Relaxed structures: I-42d CuBSe2(101) on P42/nmc ZrO2(100)

2 cells of CuBSe2(101) on 3 of ZrO2(100), with [010] along [001]; the film is strained by −1.4% and −1.8% in the plane and +1.3% along its normal. The learned potential PET-MAD placed the film on the substrate, for up to three pairs of terminations. DFT then relaxed up to 6 Å on each side of the interface, with the rest of the substrate held and the rest of the film rigid, and the same atoms of each slab alone.

The strained slab of I-42d CuBSe2(101) alone (16 B, 16 Cu and 32 Se atoms), relaxed in r2SCAN+rVV10:
64
Lattice="0 5.2012 0 -10.7875 0 0 0 0 30.72" pbc="T T F"
Se -1.977 0.922 6.635
Se -7.371 3.522 6.635
Cu -6.218 0.185 6.887
Cu -0.825 2.786 6.887
Cu -8.634 0.065 7.641
Cu -3.24 2.665 7.641
Se -5.285 1.656 8.279
Se -10.679 4.256 8.279
B -1.507 0.351 8.565
B -6.901 2.952 8.565
Se -8.537 1.816 9.185
Se -3.143 4.417 9.185
B -4.813 0.28 9.784
B -10.207 2.881 9.784
Se -0.985 1.601 10.136
Se -6.378 4.202 10.136
Cu -8.149 0.321 10.961
Cu -2.755 2.922 10.961
Se -4.41 1.343 11.529
Se -9.804 3.944 11.529
Cu -0.693 0.314 12.086
Cu -6.087 2.914 12.086
Se -7.849 1.587 12.923
Se -2.455 4.188 12.923
B -4.016 0.29 13.278
B -9.409 2.89 13.278
Se -0.276 1.809 13.864
Se -5.67 4.409 13.864
B -7.326 0.287 14.454
B -1.933 2.888 14.454
Se -3.492 1.585 14.81
Se -8.885 4.185 14.81
Cu -10.641 0.319 15.648
Cu -5.247 2.919 15.648
Se -6.909 1.339 16.208
Se -1.515 3.94 16.208
Cu -3.177 0.314 16.773
Cu -8.57 2.914 16.773
Se -10.332 1.587 17.61
Se -4.939 4.188 17.61
B -6.499 0.29 17.964
B -1.105 2.89 17.964
Se -2.76 1.809 18.55
Se -8.153 4.409 18.55
B -9.822 0.288 19.129
B -4.428 2.889 19.129
Se -5.983 1.59 19.491
Se -0.589 4.19 19.491
Cu -2.362 0.298 20.344
Cu -7.756 2.899 20.344
Se -9.443 1.328 20.879
Se -4.05 3.928 20.879
Cu -5.62 0.375 21.481
Cu -0.226 2.976 21.481
Se -2.028 1.662 22.246
Se -7.422 4.263 22.246
B -9.11 0.284 22.649
B -3.716 2.884 22.649
B -1.683 0.001 23.215
B -7.077 2.601 23.215
Se -5.284 1.778 23.381
Se -10.678 4.379 23.381
Se -8.546 1.621 24.09
Se -3.152 4.221 24.09

The interface (16 B, 16 Cu, 66 O, 32 Se and 33 Zr atoms), relaxed in r2SCAN+rVV10:
163
Lattice="0 5.2012 0 -10.7875 0 0 0 0 51.2" pbc="T T F"
O -8.991 0.977 6.514
O -5.395 0.977 6.514
O -1.799 0.977 6.514
O -8.99 3.428 6.569
O -5.395 3.428 6.569
O -1.799 3.428 6.569
Zr -7.192 2.107 6.854
Zr -3.596 2.107 6.854
Zr 0 2.107 6.854
Zr -8.989 4.759 8.119
Zr -5.393 4.759 8.119
Zr -1.797 4.759 8.119
O -10.786 0.749 8.373
O -7.19 0.749 8.373
O -3.594 0.749 8.373
O -7.193 3.389 8.406
O -3.597 3.389 8.406
O -0.001 3.389 8.406
O -8.992 4.185 10.183
O -5.396 4.185 10.183
O -1.8 4.185 10.183
O -8.989 1.598 10.337
O -5.393 1.598 10.337
O -1.797 1.598 10.337
Zr -10.785 2.546 10.34
Zr -7.189 2.546 10.34
Zr -3.593 2.546 10.34
Zr -8.99 0 12.025
Zr -5.394 0 12.025
Zr -1.798 0 12.025
O -7.192 1.041 12.025
O -3.596 1.041 12.025
O 0 1.041 12.025
O -7.192 3.642 12.025
O -3.596 3.642 12.025
O 0 3.642 12.025
O -8.99 1.559 13.823
O -5.394 1.559 13.823
O -1.798 1.559 13.823
Zr -7.192 2.601 13.823
Zr -3.596 2.601 13.823
Zr 0 2.601 13.823
O -8.99 4.16 13.823
O -5.394 4.16 13.823
O -1.798 4.16 13.823
Zr -8.99 0 15.621
Zr -5.394 0 15.621
Zr -1.798 0 15.621
O -7.192 1.041 15.621
O -3.596 1.041 15.621
O 0 1.041 15.621
O -7.192 3.642 15.621
O -3.596 3.642 15.621
O 0 3.642 15.621
O -8.99 1.559 17.419
O -5.394 1.559 17.419
O -1.798 1.559 17.419
Zr -7.192 2.601 17.419
Zr -3.596 2.601 17.419
Zr 0 2.601 17.419
O -8.99 4.16 17.419
O -5.394 4.16 17.419
O -1.798 4.16 17.419
Zr -8.99 0 19.217
Zr -5.394 0 19.217
Zr -1.798 0 19.217
O -7.192 1.041 19.217
O -3.596 1.041 19.217
O 0 1.041 19.217
O -7.192 3.642 19.217
O -3.596 3.642 19.217
O 0 3.642 19.217
O -8.989 1.591 20.922
O -5.39 1.594 20.917
O -1.8 1.597 20.914
Zr -7.189 2.547 20.918
Zr -0.001 2.549 20.913
Zr -3.593 2.556 20.921
O -8.996 4.182 21.046
O -5.391 4.182 21.054
O -1.805 4.188 21.053
O -7.178 0.831 22.835
O -0.007 0.818 22.831
O -7.207 3.464 22.821
O -3.589 3.46 22.839
O -0.01 3.456 22.821
O -3.6 0.823 22.861
Zr -8.986 4.829 23.075
Zr -5.395 4.836 23.084
Zr -1.805 4.821 23.101
Zr -7.183 2.19 24.384
Zr -3.6 2.187 24.406
Zr -0.006 2.169 24.364
O -9.008 3.511 24.644
O -5.419 3.512 24.628
O -5.405 1.041 24.711
O -1.787 1.034 24.693
O -8.979 1.052 24.654
O -1.785 3.499 24.669
Se -9.348 4.864 27.262
Se -3.846 2.184 27.357
Se -7.182 2.079 27.885
Se -1.788 4.695 27.929
B -5.396 1.232 28.125
B -10.78 3.897 28.203
B -8.767 0.997 28.668
B -3.329 3.617 28.712
Se -10.437 2.199 29.094
Se -5.048 4.778 29.085
Cu -1.44 0.882 29.827
Cu -6.855 3.477 29.805
Se -8.394 5.169 30.436
Se -3.001 2.557 30.462
Cu -4.708 0.984 30.937
Cu -10.091 3.597 30.946
Se -6.477 2.302 31.819
Se -1.077 4.902 31.831
B -8.026 1 32.186
B -2.63 3.604 32.195
Se -9.692 2.091 32.765
Se -4.298 4.692 32.765
B -0.56 1.012 33.355
B -5.954 3.613 33.355
Se -2.119 2.315 33.711
Se -7.513 4.916 33.711
Cu -3.875 0.981 34.549
Cu -9.269 3.581 34.549
Se -5.537 2.561 35.109
Se -0.143 5.162 35.109
Cu -7.198 0.986 35.674
Cu -1.804 3.587 35.674
Se -8.96 2.313 36.511
Se -3.567 4.914 36.511
B -10.52 1.01 36.865
B -5.127 3.61 36.865
Se -1.387 2.091 37.452
Se -6.781 4.692 37.452
B -3.044 1.012 38.041
B -8.437 3.613 38.041
Se -4.603 2.315 38.398
Se -9.997 4.916 38.398
Cu -6.358 0.981 39.235
Cu -0.964 3.581 39.235
Se -8.036 2.559 39.79
Se -2.643 5.16 39.79
Cu -9.702 0.993 40.343
Cu -4.308 3.594 40.343
Se -0.683 2.303 41.197
Se -6.077 4.904 41.197
B -2.25 1.018 41.539
B -7.644 3.619 41.539
Se -3.926 2.096 42.117
Se -9.319 4.697 42.117
B -5.552 0.968 42.766
B -0.159 3.568 42.766
Se -7.184 2.254 43.049
Se -1.79 4.855 43.049
Cu -9.229 1.254 43.662
Cu -3.835 3.854 43.662
Cu -0.843 1.129 44.424
Cu -6.237 3.73 44.424
Se -5.071 0.384 44.692
Se -10.465 2.985 44.692

The strained slab of I-42d CuBSe2(101) alone (16 B, 16 Cu and 32 Se atoms), relaxed in r2SCAN+rVV10:
64
Lattice="0 5.2012 0 -10.7875 0 0 0 0 30.72" pbc="T T F"
Se -3.945 2.298 6.641
Se -9.339 4.899 6.641
Se -7.194 2.12 7.332
Se -1.8 4.72 7.332
B -5.396 1.305 7.54
B -0.002 3.906 7.54
B -8.758 1.023 8.078
B -3.364 3.623 8.078
Se -10.438 2.237 8.486
Se -5.044 4.838 8.486
Cu -1.445 0.925 9.225
Cu -6.839 3.525 9.226
Se -3.026 2.576 9.84
Se -8.42 5.177 9.841
Cu -4.716 1.007 10.366
Cu -10.109 3.607 10.367
Se -6.494 2.316 11.224
Se -1.1 4.917 11.224
B -8.044 1.013 11.587
B -2.65 3.613 11.587
Se -9.71 2.1 12.167
Se -4.317 4.7 12.167
B -0.579 1.021 12.757
B -5.973 3.622 12.757
Se -2.138 2.324 13.113
Se -7.532 4.924 13.113
Cu -3.894 0.989 13.95
Cu -9.287 3.59 13.95
Se -5.556 2.569 14.511
Se -0.162 5.17 14.511
Cu -7.217 0.994 15.076
Cu -1.823 3.595 15.076
Se -8.979 2.322 15.913
Se -3.585 4.922 15.913
B -10.539 1.018 16.267
B -5.146 3.619 16.267
Se -1.406 2.1 16.853
Se -6.8 4.7 16.853
B -3.063 1.021 17.443
B -8.456 3.622 17.443
Se -4.622 2.324 17.799
Se -10.015 4.924 17.799
Cu -6.377 0.989 18.637
Cu -0.983 3.59 18.637
Se -8.055 2.568 19.192
Se -2.661 5.168 19.192
Cu -9.721 1.002 19.745
Cu -4.327 3.602 19.745
Se -0.702 2.311 20.599
Se -6.096 4.912 20.599
B -2.269 1.027 20.941
B -7.663 3.628 20.941
Se -3.945 2.105 21.519
Se -9.338 4.706 21.519
B -5.571 0.976 22.168
B -0.177 3.577 22.168
Se -7.203 2.263 22.451
Se -1.809 4.863 22.451
Cu -9.248 1.262 23.064
Cu -3.854 3.863 23.064
Cu -0.862 1.137 23.826
Cu -6.256 3.738 23.826
Se -5.09 0.393 24.093
Se -10.484 2.993 24.093
